Relaxed point defects in Ta2Sc6C7 (C2/m)

Each is one defect in a periodic cell, named by the atoms that it adds and removes. Nearby atoms may have rearranged, and its site needn't be the most stable one. Unless it was free, the lattice is the bulk crystal's, which may come from another functional.

One interstitial H atom (C28HSc24Ta8, net moment 2.7 μB), relaxed in r2SCAN with the lattice free:
61
Lattice="0 6.4586 0 5.6136 -9.6878 0.0005 3.7383 0 -21.54" pbc="T T T"
Sc 6.618 0 -21.46
C 5.595 -1.585 -20.179
C 5.595 1.585 -20.179
C 8.423 -6.459 -20.14
Sc 7.448 -4.911 -18.768
Sc 7.448 -1.547 -18.768
Sc 4.737 0 -18.764
Sc 4.671 3.229 -18.817
C 6.554 -3.229 -17.391
C 6.547 0 -17.363
C 3.738 1.608 -17.386
C 3.738 4.85 -17.386
Ta 2.806 0 -16.15
Ta 5.614 -4.844 -16.149
Ta 5.614 -1.615 -16.149
Ta 2.807 3.229 -16.149
C 7.489 -8.079 -14.91
C 7.489 -4.838 -14.91
C 4.68 -3.229 -14.933
C 4.674 0 -14.904
Sc 6.554 -6.459 -13.483
Sc 6.49 -3.229 -13.53
Sc 3.779 -1.68 -13.532
Sc 3.779 1.68 -13.532
C 2.805 3.229 -12.159
C 5.63 -4.816 -12.114
C 5.63 -1.643 -12.114
Sc 4.603 -3.229 -10.841
Sc 1.872 1.754 -10.757
Sc 1.872 4.705 -10.757
Sc 4.755 0 -10.675
C 6.553 -6.459 -9.357
C 3.728 -1.587 -9.401
C 3.728 1.586 -9.401
Sc 5.578 -4.91 -7.982
Sc 5.578 -1.549 -7.982
Sc 2.869 0 -7.983
Sc 2.804 3.229 -8.032
C 4.685 -3.229 -6.611
C 4.678 0 -6.581
C 1.869 1.609 -6.605
C 1.869 4.85 -6.605
Ta 3.744 -4.842 -5.362
Ta 3.744 -1.617 -5.362
Ta 0.938 0 -5.369
Ta 0.941 3.229 -5.363
C 2.811 -3.229 -4.151
C 5.62 -8.081 -4.129
C 5.62 -4.837 -4.129
C 2.803 0 -4.125
Sc 4.684 -6.459 -2.709
Sc 4.632 -3.229 -2.742
Sc 1.905 -1.67 -2.745
Sc 1.905 1.67 -2.745
H 0.929 0 -1.436
C 0.933 3.229 -1.387
C 3.757 -4.815 -1.343
C 3.757 -1.644 -1.343
Sc 2.732 -3.229 -0.07
Sc 0.007 1.746 -0.005
Sc 0.007 4.713 -0.005
